Relaxed structures from a DFT study of an adatom of S on free-standing monolayer 1T-HfS2

They can include metastable forms and reference structures, such as a clean host or a free molecule. Learned potentials proposed many of the starting structures, and made any amorphous part.

A slab (Hf36S73, charge -1, net moment 1 μB), relaxed in r2SCAN+rVV10:
109
Lattice="21.7999 0 0 -10.8999 18.8793 0 0 0 19" pbc="T T F"
S 5.424 1.039 7.325
S 9.076 1.052 7.273
S 12.717 1.064 7.29
S 16.333 1.095 7.339
S 3.611 4.18 7.328
S 7.259 4.192 7.285
S 10.908 4.204 7.291
S 14.553 4.201 7.341
S -1.816 7.328 7.33
S 1.802 7.328 7.302
S 5.448 7.336 7.276
S 9.094 7.346 7.292
S 12.727 7.349 7.315
S 16.357 7.337 7.335
S -3.637 10.486 7.306
S -0.005 10.483 7.281
S 3.633 10.488 7.272
S 7.279 10.482 7.294
S 10.914 10.503 7.343
S 14.532 10.498 7.335
S -5.463 13.642 7.328
S -1.823 13.633 7.279
S 1.822 13.637 7.265
S 9.114 13.598 7.341
S 5.469 13.654 7.309
S -3.653 16.776 7.298
S 0 16.782 7.269
S 3.66 16.789 7.307
S -0.021 4.169 7.393
S 18.191 4.172 7.407
S 12.708 13.668 7.407
S -7.301 16.778 7.391
S 7.331 16.819 7.46
S 1.683 0.973 7.592
S 20.089 0.985 7.639
S 10.897 16.906 7.639
Hf 7.263 0.001 8.731
Hf 10.889 0.006 8.704
Hf 5.456 3.151 8.749
Hf 9.085 3.15 8.714
Hf 12.708 3.155 8.748
Hf 3.632 6.29 8.735
Hf 7.271 6.294 8.716
Hf 10.901 6.294 8.744
Hf -1.81 9.444 8.739
Hf 1.823 9.443 8.717
Hf 5.45 9.428 8.708
Hf -3.627 12.591 8.738
Hf 0.005 12.589 8.709
Hf 3.637 12.59 8.708
Hf -1.811 15.737 8.713
Hf 1.822 15.734 8.706
Hf 3.626 0.014 8.817
Hf 14.494 0.001 8.761
Hf 18.059 0.108 8.793
Hf 1.825 3.134 8.819
Hf 16.327 3.193 8.84
Hf -3.623 6.304 8.786
Hf 0.013 6.295 8.787
Hf 14.528 6.306 8.772
Hf -5.444 9.444 8.758
Hf 9.086 9.429 8.75
Hf 12.725 9.429 8.773
Hf 10.928 12.543 8.841
Hf -7.253 12.591 8.785
Hf 7.248 12.553 8.764
Hf 9.122 15.587 8.794
Hf -5.442 15.744 8.783
Hf 5.457 15.738 8.793
Hf -1.806 3.159 8.9
Hf -9.067 15.737 8.9
Hf 10.86 18.856 9.406
S 1.821 11.545 10.149
S 0.008 14.686 10.147
S 3.688 2.129 10.243
S 7.287 2.102 10.167
S 10.889 2.094 10.162
S 14.497 2.101 10.213
S 9.08 5.242 10.166
S 12.709 5.248 10.195
S 1.848 5.301 10.221
S 5.464 5.259 10.169
S 16.345 5.28 10.246
S -3.619 8.417 10.201
S 0.014 8.423 10.182
S 3.639 8.406 10.159
S 7.258 8.384 10.165
S 10.899 8.382 10.196
S 14.547 8.399 10.21
S -5.42 11.537 10.2
S -1.798 11.549 10.168
S 5.428 11.518 10.17
S 9.068 11.505 10.216
S 12.746 11.516 10.246
S 7.23 14.609 10.228
S -3.599 14.682 10.179
S 3.611 14.672 10.171
S -5.385 17.83 10.217
S -1.801 17.829 10.154
S 1.788 17.822 10.167
S 5.366 17.838 10.226
S 18.123 2.114 10.311
S -1.813 5.31 10.265
S 10.893 14.639 10.311
S -7.207 14.656 10.263
S 0.053 2.32 10.407
S 8.727 17.626 10.375
S -8.863 17.765 10.406
S 10.044 18.382 11.735

A slab (Hf36S73, charge -2), relaxed in r2SCAN+rVV10:
109
Lattice="21.7999 0 0 -10.8999 18.8793 0 0 0 19" pbc="T T F"
S 9.083 7.344 7.409
S 7.255 4.163 7.47
S 10.912 4.163 7.469
S 5.413 7.352 7.472
S 12.753 7.352 7.47
S 7.241 10.518 7.471
S 10.925 10.519 7.47
S 5.383 0.99 7.637
S 9.084 0.993 7.554
S 12.784 0.99 7.636
S 3.632 4.198 7.564
S 14.535 4.198 7.562
S 1.731 7.317 7.64
S 16.437 7.317 7.639
S -3.6 10.489 7.646
S -0.033 10.489 7.647
S 3.582 10.52 7.557
S 14.585 10.52 7.556
S -1.816 13.637 7.643
S 9.083 13.638 7.563
S -5.434 13.666 7.644
S 1.802 13.666 7.645
S 5.431 13.726 7.638
S 12.736 13.726 7.638
S -3.651 16.756 7.643
S 0.018 16.756 7.644
S -1.816 7.297 7.763
S -7.308 16.808 7.76
S 3.675 16.807 7.76
S 1.641 0.943 7.964
S 16.526 0.943 7.962
S -0.181 4.1 7.964
S 18.349 4.1 7.964
S 7.261 16.991 7.963
S 10.906 16.991 7.963
S 19.984 1.052 8.299
Hf 9.084 3.145 8.907
Hf 7.264 6.294 8.856
Hf 10.902 6.295 8.854
Hf 5.447 9.443 8.91
Hf 9.083 9.446 8.853
Hf 12.72 9.444 8.908
Hf 7.255 0 9.036
Hf 10.913 0 9.036
Hf 5.448 3.144 8.983
Hf 12.719 3.144 8.982
Hf 1.823 3.152 9.037
Hf 16.344 3.152 9.035
Hf 3.628 6.295 8.986
Hf 14.539 6.296 8.984
Hf -5.442 9.432 9.038
Hf 1.809 9.432 9.04
Hf -7.271 12.601 9.037
Hf 3.638 12.601 9.038
Hf 7.263 12.593 8.984
Hf 10.904 12.593 8.985
Hf 9.083 15.727 9.035
Hf -1.817 9.414 9.133
Hf -3.635 12.588 9.086
Hf 0.002 12.588 9.086
Hf -5.475 15.75 9.129
Hf -1.816 15.737 9.084
Hf 1.842 15.75 9.13
Hf 3.59 0.031 9.221
Hf 14.578 0.031 9.218
Hf 0.002 6.244 9.221
Hf 18.164 6.243 9.221
Hf 5.497 15.76 9.22
Hf 12.67 15.76 9.218
Hf 18.285 0.071 9.927
Hf 21.683 0.071 9.927
Hf 19.983 3.013 9.927
S 9.084 5.272 10.305
S 7.289 8.381 10.306
S 10.878 8.381 10.305
S 7.307 2.136 10.407
S 10.86 2.136 10.406
S 5.511 5.281 10.37
S 12.657 5.281 10.369
S 3.685 8.41 10.41
S 14.482 8.41 10.408
S 5.461 11.488 10.409
S 9.084 11.47 10.369
S 12.706 11.487 10.408
S 3.763 2.167 10.533
S 14.405 2.166 10.531
S 1.939 5.325 10.534
S 16.228 5.325 10.532
S -5.467 11.53 10.486
S 1.834 11.531 10.488
S -1.817 11.557 10.532
S 7.26 14.542 10.532
S 10.907 14.542 10.532
S -3.619 14.679 10.53
S -0.014 14.679 10.531
S -1.816 17.853 10.485
S -3.67 8.447 10.562
S 0.036 8.447 10.563
S -7.237 14.628 10.56
S 3.605 14.628 10.561
S -5.384 17.837 10.56
S 1.752 17.837 10.56
S -1.817 5.407 10.819
S -8.944 17.752 10.818
S 5.311 17.753 10.817
S 0.486 2.38 10.912
S 17.682 2.38 10.911
S 9.084 17.273 10.91
S 19.984 1.051 11.591

A slab (Hf36S73, charge +2, net moment 2 μB), relaxed in HSE06:
109
Lattice="21.8967 0 0 -10.9484 18.9631 0 0 0 19" pbc="T T F"
S 1.948 1.123 7.009
S 16.3 1.123 7.01
S 9.124 13.552 7.009
S 20.072 0.988 7.112
S 5.499 1.072 7.134
S 9.124 1.07 7.145
S 12.749 1.072 7.134
S 0.021 4.211 7.094
S 3.679 4.224 7.134
S 14.569 4.224 7.134
S 18.227 4.211 7.094
S -1.824 7.372 7.089
S 1.841 7.368 7.114
S 5.49 7.364 7.144
S 12.757 7.364 7.144
S 16.407 7.368 7.114
S -3.652 10.532 7.097
S 0.003 10.532 7.097
S 3.662 10.522 7.114
S 7.304 10.503 7.134
S 10.944 10.503 7.134
S 14.586 10.522 7.114
S -5.474 13.694 7.089
S -1.824 13.697 7.097
S 1.825 13.694 7.09
S 5.486 13.677 7.095
S 12.762 13.677 7.094
S -7.289 16.873 7.095
S -3.645 16.871 7.115
S -0.004 16.871 7.115
S 3.641 16.873 7.095
S 7.354 16.887 7.112
S 10.894 16.887 7.112
S 7.308 4.218 7.169
S 10.94 4.218 7.169
S 9.124 7.362 7.169
Hf 0.223 0.127 8.315
Hf 18.025 0.127 8.316
Hf 9.124 15.545 8.315
Hf -1.824 3.181 8.487
Hf -3.643 6.339 8.519
Hf -0.006 6.339 8.519
Hf -5.466 9.485 8.534
Hf -1.824 9.488 8.528
Hf 1.817 9.485 8.534
Hf -7.278 12.636 8.519
Hf -3.642 12.636 8.529
Hf -0.007 12.637 8.529
Hf 3.629 12.636 8.519
Hf -9.104 15.79 8.487
Hf -5.46 15.786 8.519
Hf -1.824 15.792 8.535
Hf 1.811 15.786 8.519
Hf 5.456 15.79 8.487
Hf 7.325 -0.001 8.569
Hf 10.923 -0.001 8.57
Hf 1.871 3.241 8.564
Hf 5.498 3.173 8.603
Hf 9.124 3.167 8.611
Hf 12.75 3.173 8.603
Hf 16.377 3.241 8.564
Hf 3.663 6.342 8.569
Hf 7.306 6.316 8.611
Hf 10.942 6.316 8.611
Hf 14.585 6.342 8.569
Hf 5.462 9.457 8.569
Hf 9.124 9.453 8.602
Hf 12.786 9.457 8.569
Hf 7.251 12.56 8.564
Hf 10.997 12.56 8.564
Hf -7.205 18.96 8.564
Hf 3.556 18.96 8.565
S 0.008 2.055 9.898
S 18.24 2.055 9.899
S -1.824 5.24 9.947
S -7.321 14.761 9.947
S 3.673 14.761 9.947
S 7.347 14.767 9.898
S 10.901 14.767 9.898
S -9.164 17.94 9.898
S 5.515 17.94 9.899
S 3.64 2.1 9.99
S 7.299 2.091 10.027
S 10.949 2.091 10.027
S 14.608 2.1 9.99
S 1.809 5.278 9.993
S 5.462 5.273 10.026
S 9.124 5.266 10.047
S 12.786 5.273 10.026
S 16.438 5.278 9.993
S -3.643 8.422 9.963
S -0.006 8.422 9.963
S 3.635 8.435 9.998
S 7.287 8.434 10.026
S 10.961 8.434 10.026
S 14.613 8.435 9.998
S -5.474 11.594 9.964
S -1.824 11.587 9.964
S 1.825 11.594 9.964
S 5.457 11.595 9.993
S 9.124 11.598 9.989
S 12.791 11.594 9.993
S -3.656 14.744 9.964
S 0.007 14.744 9.964
S -5.472 17.889 9.993
S -1.824 17.891 9.999
S 1.823 17.889 9.994
S 9.124 17.908 10.093
S 9.124 17.907 11.991

A slab (Hf36S73, charge +1, net moment 1 μB), relaxed in HSE06:
109
Lattice="21.8967 0 0 -10.9484 18.9631 0 0 0 19" pbc="T T F"
S 9.114 1.044 7.617
S 12.782 1.043 7.616
S 7.305 4.225 7.647
S 10.948 4.229 7.606
S 14.591 4.226 7.644
S 9.118 7.399 7.643
S 12.778 7.399 7.641
S 0 16.832 7.624
S 5.426 1.033 7.73
S 16.471 1.033 7.728
S 5.451 7.371 7.698
S 16.446 7.371 7.696
S -3.633 10.519 7.689
S 0 10.501 7.702
S 3.634 10.519 7.69
S 7.296 10.556 7.677
S 10.948 10.58 7.682
S 14.601 10.556 7.676
S -5.481 13.708 7.694
S -1.825 13.673 7.659
S 1.825 13.673 7.659
S 5.482 13.708 7.695
S -3.672 16.837 7.667
S 3.673 16.836 7.667
S 3.663 4.207 7.788
S 18.234 4.208 7.784
S -1.79 7.32 7.792
S 1.792 7.319 7.793
S 9.135 13.756 7.759
S 12.762 13.756 7.759
S -7.337 16.889 7.8
S 7.337 16.889 7.8
S 1.699 1.045 8.061
S 20.198 1.045 8.06
S 0 4.081 8.058
S 10.949 17.058 8.05
Hf 9.146 3.16 9.043
Hf 12.75 3.16 9.042
Hf 0 18.949 9.033
Hf 5.558 3.158 9.133
Hf 16.339 3.159 9.129
Hf 7.321 6.338 9.097
Hf 10.948 6.336 9.058
Hf 14.576 6.338 9.095
Hf 5.489 9.503 9.108
Hf 9.128 9.499 9.095
Hf 12.769 9.499 9.095
Hf 16.407 9.504 9.107
Hf -3.649 12.639 9.108
Hf 0 12.636 9.106
Hf 3.65 12.639 9.109
Hf -7.306 12.664 9.136
Hf 7.307 12.664 9.137
Hf -1.824 15.791 9.073
Hf 1.824 15.791 9.073
Hf -3.634 18.945 9.077
Hf 3.635 18.945 9.076
Hf 3.685 6.363 9.212
Hf 18.211 6.364 9.208
Hf -1.823 9.478 9.15
Hf 1.824 9.478 9.151
Hf 10.949 12.656 9.165
Hf -5.476 15.791 9.157
Hf 5.477 15.792 9.158
Hf 1.998 3.199 9.316
Hf 19.897 3.2 9.313
Hf 0 6.312 9.32
Hf 9.149 15.831 9.27
Hf 12.748 15.831 9.27
Hf -7.277 18.944 9.274
Hf 7.278 18.944 9.273
Hf 0.001 0.142 9.82
S 7.378 2.092 10.525
S 10.949 2.093 10.478
S 14.52 2.093 10.523
S 9.149 5.258 10.497
S 12.749 5.258 10.496
S 7.315 8.432 10.533
S 10.949 8.42 10.514
S 14.582 8.432 10.531
S -3.616 14.739 10.545
S 0 14.75 10.518
S 3.616 14.739 10.546
S -1.799 17.902 10.499
S 1.8 17.902 10.499
S 5.545 5.275 10.571
S 16.352 5.275 10.568
S -3.676 8.463 10.592
S 0 8.475 10.639
S 3.676 8.464 10.594
S -5.464 11.584 10.55
S -1.823 11.598 10.554
S 1.823 11.599 10.555
S 5.465 11.584 10.551
S 9.115 11.571 10.565
S 12.782 11.571 10.564
S -7.247 14.709 10.617
S 7.248 14.71 10.617
S -5.383 17.889 10.604
S 5.383 17.89 10.603
S 3.865 2.107 10.686
S 18.031 2.108 10.684
S -1.898 5.33 10.711
S 1.897 5.33 10.713
S 10.949 14.702 10.677
S -8.972 17.804 10.829
S 8.972 17.805 10.829
S -1.033 1.957 11.392
S 1.029 1.955 11.394

A slab (Hf36S73, charge +1, net moment 1 μB), relaxed in HSE06:
109
Lattice="21.8967 0 0 -10.9484 18.9631 0 0 0 19" pbc="T T F"
S -5.485 13.691 7.343
S -1.831 13.698 7.346
S -3.661 16.863 7.349
S 5.442 1.063 7.396
S 9.118 1.057 7.378
S 12.786 1.056 7.411
S 7.289 4.213 7.396
S 10.956 4.205 7.401
S 14.617 4.2 7.449
S 3.675 4.262 7.372
S 12.779 7.348 7.404
S 16.423 7.345 7.422
S -1.834 7.352 7.423
S 1.817 7.362 7.42
S 5.467 7.369 7.403
S 9.12 7.36 7.395
S -3.655 10.52 7.364
S -0.011 10.529 7.367
S 3.648 10.529 7.376
S 7.295 10.521 7.38
S 10.939 10.513 7.378
S 14.59 10.51 7.363
S 1.82 13.701 7.36
S 5.472 13.694 7.383
S 9.109 13.682 7.391
S 12.757 13.67 7.358
S 10.912 16.78 7.363
S -7.324 16.867 7.372
S -0.002 16.863 7.364
S 3.651 16.871 7.396
S 7.301 16.856 7.434
S 1.736 1.089 7.508
S 16.448 1.067 7.474
S 20.086 1.159 7.642
S 18.336 4.149 7.625
S -0.101 4.155 7.599
Hf 9.136 3.156 8.818
Hf 1.946 3.292 8.753
Hf 7.307 6.323 8.84
Hf 10.945 6.314 8.836
Hf -1.837 9.495 8.816
Hf 1.808 9.506 8.804
Hf 5.476 9.494 8.818
Hf 9.124 9.467 8.825
Hf 12.768 9.469 8.813
Hf 16.42 9.481 8.811
Hf -3.655 12.643 8.775
Hf -0.012 12.649 8.785
Hf 3.633 12.644 8.795
Hf 7.28 12.613 8.816
Hf 10.944 12.608 8.815
Hf 14.602 12.613 8.777
Hf 12.804 15.732 8.811
Hf -5.474 15.796 8.772
Hf -1.831 15.8 8.784
Hf 1.811 15.801 8.803
Hf 5.443 15.791 8.826
Hf 10.912 18.754 8.769
Hf -7.312 18.953 8.841
Hf -3.656 18.95 8.792
Hf -0.008 18.955 8.81
Hf 12.764 3.149 8.86
Hf 5.524 3.151 8.851
Hf 16.393 3.179 8.911
Hf 14.584 6.327 8.877
Hf 18.228 6.342 8.887
Hf -0.004 6.362 8.872
Hf 3.674 6.387 8.879
Hf 9.08 15.718 8.876
Hf 7.285 18.922 8.889
Hf 3.639 18.957 8.864
Hf -1.829 3.204 9.256
S -5.477 11.599 10.223
S -1.836 11.608 10.226
S 1.809 11.603 10.233
S 5.456 11.588 10.249
S 9.116 11.575 10.249
S 12.78 11.58 10.234
S -7.286 14.725 10.225
S -3.662 14.749 10.21
S -0.018 14.748 10.225
S 3.625 14.736 10.246
S -9.129 17.838 10.244
S -5.482 17.894 10.234
S -1.843 17.899 10.229
S 3.636 2.127 10.252
S 7.299 2.088 10.258
S 10.927 2.09 10.265
S 14.561 2.09 10.314
S 1.849 5.27 10.295
S 5.48 5.266 10.273
S 9.119 5.255 10.264
S 12.755 5.263 10.286
S 16.398 5.289 10.332
S 7.292 8.43 10.259
S 10.946 8.425 10.258
S 14.593 8.447 10.265
S -3.661 8.477 10.275
S 0 8.475 10.271
S 3.64 8.461 10.273
S 7.269 14.713 10.277
S 10.959 14.711 10.252
S 9.14 17.847 10.305
S 1.799 17.893 10.258
S 5.447 17.867 10.299
S 18.1 2.002 10.442
S -1.828 5.455 10.405
S 0.256 1.891 10.507
S -1.277 2.479 11.657

A slab (Hf36S73), relaxed in HSE06:
109
Lattice="21.8967 0 0 -10.9484 18.9631 0 0 0 19" pbc="T T F"
S 20.072 1.042 7.081
S 1.875 1.08 7.108
S 16.373 1.08 7.108
S 0.009 4.217 7.129
S 18.239 4.217 7.129
S -1.824 7.376 7.139
S 1.832 7.373 7.149
S 16.416 7.374 7.149
S -3.65 10.533 7.147
S 0.002 10.533 7.147
S 3.653 10.528 7.15
S 14.595 10.528 7.15
S 9.124 13.638 7.108
S -5.472 13.693 7.14
S -1.824 13.696 7.148
S 1.823 13.693 7.14
S 5.475 13.684 7.131
S 12.773 13.684 7.131
S -7.29 16.86 7.131
S 3.641 16.86 7.13
S 7.308 16.859 7.082
S 10.94 16.858 7.081
S 5.483 1.057 7.156
S 9.124 1.058 7.162
S 12.765 1.057 7.156
S 3.659 4.218 7.155
S 7.302 4.214 7.169
S 10.945 4.214 7.168
S 14.589 4.218 7.155
S 5.48 7.371 7.162
S 9.124 7.37 7.169
S 12.768 7.371 7.162
S 7.3 10.524 7.156
S 10.948 10.524 7.156
S -3.646 16.86 7.15
S -0.003 16.86 7.15
Hf 0.049 0.025 8.468
Hf 18.199 0.026 8.469
Hf 20.072 3.15 8.545
Hf 9.124 15.744 8.471
Hf 5.482 15.805 8.546
Hf 12.766 15.805 8.546
Hf 7.301 0 8.591
Hf 10.947 0 8.591
Hf 1.825 3.168 8.583
Hf 5.475 3.159 8.596
Hf 9.124 3.16 8.604
Hf 12.773 3.159 8.596
Hf 16.423 3.169 8.583
Hf -3.647 6.318 8.569
Hf -0.002 6.318 8.569
Hf 3.651 6.32 8.59
Hf 7.3 6.319 8.604
Hf 10.948 6.319 8.604
Hf 14.597 6.32 8.59
Hf -5.474 9.48 8.583
Hf -1.824 9.48 8.579
Hf 1.825 9.48 8.583
Hf 5.474 9.478 8.591
Hf 9.124 9.48 8.597
Hf 12.774 9.478 8.591
Hf -7.298 12.643 8.571
Hf -3.649 12.64 8.58
Hf 0 12.64 8.58
Hf 3.649 12.643 8.571
Hf 7.29 12.635 8.584
Hf 10.957 12.635 8.584
Hf -5.476 15.8 8.571
Hf -1.825 15.801 8.583
Hf 1.827 15.8 8.571
Hf -7.29 18.957 8.584
Hf 3.641 18.957 8.584
S 9.124 17.91 9.936
S -0.012 2.075 9.967
S 3.642 2.101 10.016
S 7.297 2.102 10.031
S 10.951 2.102 10.031
S 14.606 2.101 10.016
S 18.26 2.076 9.967
S -1.824 5.248 9.992
S 1.817 5.265 10.014
S 5.47 5.266 10.031
S 9.124 5.266 10.038
S 12.778 5.266 10.03
S 16.431 5.265 10.014
S -3.647 8.422 10.009
S -0.002 8.422 10.009
S 3.646 8.429 10.022
S 7.297 8.431 10.031
S 10.951 8.43 10.031
S 14.602 8.429 10.022
S -5.477 11.591 10.01
S -1.824 11.587 10.012
S 1.828 11.591 10.01
S 5.472 11.595 10.015
S 9.124 11.596 10.017
S 12.776 11.595 10.015
S -3.654 14.748 10.011
S 0.006 14.748 10.01
S -7.314 14.756 9.993
S 3.665 14.756 9.993
S 7.319 14.773 9.969
S 10.929 14.773 9.969
S -9.156 17.913 9.968
S -5.479 17.902 10.015
S -1.824 17.904 10.022
S 1.83 17.902 10.015
S 5.507 17.913 9.968
S 9.126 17.904 11.919

A slab (Hf36S73, charge -1, net moment 1 μB), relaxed in HSE06:
109
Lattice="21.8967 0 0 -10.9484 18.9631 0 0 0 19" pbc="T T F"
S 9.106 1.01 7.431
S 3.679 4.23 7.393
S 7.314 4.198 7.363
S 10.977 4.209 7.406
S 5.47 7.393 7.363
S 9.159 7.393 7.374
S 3.604 10.539 7.431
S 7.31 10.56 7.406
S 5.408 0.986 7.517
S 12.797 1.028 7.476
S 14.635 4.218 7.536
S 1.734 7.349 7.518
S 12.831 7.39 7.484
S -0.061 10.509 7.548
S 10.992 10.574 7.483
S -1.865 13.671 7.548
S 1.784 13.686 7.483
S 5.466 13.726 7.476
S 9.147 13.723 7.535
S -3.701 16.815 7.547
S -0.028 16.824 7.483
S 3.656 16.859 7.526
S 16.502 7.341 7.648
S -3.646 10.515 7.618
S 14.64 10.557 7.581
S -5.488 13.707 7.617
S 12.785 13.779 7.646
S 16.518 1.01 7.682
S -1.848 7.318 7.703
S -7.358 16.863 7.702
S 7.311 16.958 7.681
S 1.662 0.931 7.831
S -0.186 4.133 7.83
S 18.422 4.112 7.923
S 10.949 17.057 7.923
S 20.156 1.101 8.136
Hf 1.88 3.19 8.812
Hf 5.498 3.16 8.845
Hf 9.131 3.159 8.808
Hf 3.662 6.339 8.846
Hf 7.308 6.325 8.77
Hf 10.954 6.319 8.835
Hf 5.478 9.486 8.808
Hf 9.126 9.485 8.835
Hf 12.774 3.151 8.896
Hf 1.815 9.472 8.918
Hf 12.777 9.483 8.936
Hf 3.638 12.634 8.881
Hf 7.293 12.645 8.895
Hf 1.816 15.796 8.918
Hf -3.661 18.958 8.917
Hf -0.011 18.955 8.881
Hf 14.584 0 8.983
Hf 16.421 3.165 9.03
Hf 14.601 6.318 8.985
Hf -5.466 9.467 9.046
Hf -3.659 12.635 9.036
Hf -0.014 12.63 8.959
Hf 10.949 12.645 8.983
Hf -7.306 12.654 9.045
Hf -1.84 15.794 8.958
Hf 5.469 15.787 8.982
Hf 9.128 15.798 9.029
Hf 3.628 0.038 9.112
Hf 0.023 6.279 9.113
Hf -1.826 9.45 9.072
Hf -5.501 15.814 9.07
Hf 18.261 6.265 9.189
Hf 12.733 15.84 9.187
Hf 7.269 18.945 9.327
Hf 21.817 0.103 9.773
Hf 20.122 3.039 9.772
S 5.525 5.295 10.241
S 9.11 5.273 10.235
S 7.298 8.411 10.234
S 7.333 2.141 10.284
S 10.91 2.111 10.289
S 12.715 5.26 10.332
S 3.698 8.438 10.285
S 10.913 8.406 10.298
S 9.089 11.54 10.331
S 1.843 11.583 10.35
S 5.46 11.551 10.289
S -1.819 17.926 10.349
S 14.482 2.094 10.402
S 3.771 2.209 10.371
S 1.975 5.32 10.372
S 14.556 8.422 10.421
S 12.749 11.553 10.42
S -0.001 14.748 10.375
S 3.609 14.707 10.357
S 7.231 14.653 10.401
S 1.769 17.893 10.358
S 16.331 5.273 10.511
S -3.66 8.463 10.534
S 0.06 8.469 10.463
S -5.478 11.585 10.474
S -1.806 11.607 10.451
S -7.272 14.72 10.532
S 10.909 14.665 10.509
S -3.623 14.755 10.45
S 5.329 17.824 10.517
S -5.407 17.938 10.462
S 17.882 2.092 10.73
S -1.781 5.395 10.737
S 8.93 17.598 10.73
S -8.99 17.882 10.735
S 0.57 2.437 10.767
S 20.557 1.335 11.637

A slab (Hf36S73), relaxed in HSE06:
109
Lattice="21.8967 0 0 -10.9484 18.9631 0 0 0 19" pbc="T T F"
S 9.133 7.356 7.646
S 3.628 10.53 7.628
S 7.303 10.527 7.618
S 10.963 10.526 7.649
S 1.799 13.704 7.635
S 5.463 13.707 7.633
S 9.099 1.045 7.689
S 12.783 1.049 7.703
S 7.281 4.193 7.697
S 10.96 4.195 7.68
S 1.778 7.342 7.732
S 5.479 7.373 7.652
S 12.8 7.352 7.682
S -3.65 10.517 7.7
S -0.034 10.52 7.675
S 14.611 10.523 7.682
S -5.488 13.709 7.691
S -1.85 13.7 7.663
S 9.121 13.681 7.66
S 12.774 13.71 7.704
S -3.684 16.867 7.697
S -0.023 16.863 7.664
S 3.64 16.881 7.682
S 7.296 16.9 7.743
S 5.404 1.05 7.784
S 16.461 1.06 7.805
S 3.647 4.228 7.784
S 14.643 4.189 7.757
S -1.821 7.326 7.797
S 16.459 7.335 7.756
S 10.927 16.837 7.792
S -7.34 16.904 7.786
S 18.41 4.11 8.04
S 1.699 1.115 8.052
S 20.115 1.156 8.06
S -0.076 4.11 8.054
Hf 3.631 12.645 9.048
Hf 9.142 3.159 9.11
Hf 12.79 3.152 9.144
Hf 7.316 6.328 9.097
Hf 10.958 6.312 9.096
Hf 3.68 6.386 9.136
Hf 1.811 9.498 9.089
Hf 5.476 9.497 9.054
Hf 9.128 9.471 9.065
Hf 12.778 9.465 9.098
Hf 16.431 9.458 9.143
Hf -3.658 12.638 9.113
Hf -0.015 12.643 9.08
Hf 7.279 12.62 9.059
Hf 10.944 12.612 9.105
Hf 14.601 12.613 9.114
Hf 9.075 15.73 9.145
Hf -5.483 15.8 9.143
Hf -1.835 15.801 9.106
Hf 1.809 15.803 9.084
Hf 5.446 15.795 9.099
Hf -3.659 18.961 9.141
Hf -0.008 18.961 9.114
Hf 14.585 0.003 9.171
Hf 5.519 3.167 9.207
Hf 14.604 6.309 9.159
Hf -1.841 9.479 9.164
Hf 12.784 15.747 9.215
Hf 3.637 -0.001 9.307
Hf 16.455 3.164 9.263
Hf 1.933 3.286 9.31
Hf -0.012 6.344 9.268
Hf 18.253 6.278 9.26
Hf 10.888 18.792 9.316
Hf 7.267 18.95 9.281
Hf -1.703 3.084 9.809
S 9.129 5.274 10.533
S 7.299 8.446 10.502
S 10.936 8.426 10.517
S 3.671 8.495 10.531
S -1.824 11.617 10.55
S 1.823 11.609 10.508
S 5.456 11.589 10.49
S 9.1 11.565 10.507
S 12.764 11.567 10.538
S -0.009 14.744 10.522
S 3.621 14.725 10.513
S 7.245 14.683 10.539
S 7.337 2.103 10.588
S 10.933 2.097 10.554
S 14.536 2.082 10.622
S 5.511 5.316 10.571
S 12.749 5.267 10.565
S 14.58 8.436 10.565
S -3.663 8.482 10.618
S 0.019 8.507 10.607
S -5.478 11.593 10.555
S -7.282 14.705 10.593
S -3.648 14.743 10.552
S 10.918 14.679 10.579
S 5.407 17.841 10.617
S -5.44 17.882 10.629
S -1.827 17.899 10.552
S 1.791 17.882 10.554
S 3.737 2.127 10.702
S 16.375 5.288 10.67
S 1.923 5.447 10.686
S 9.011 17.721 10.695
S -9.103 17.812 10.707
S 18.074 2.031 10.827
S -1.849 5.446 10.822
S -0.651 1.282 11.382
S 0.387 3.074 11.378
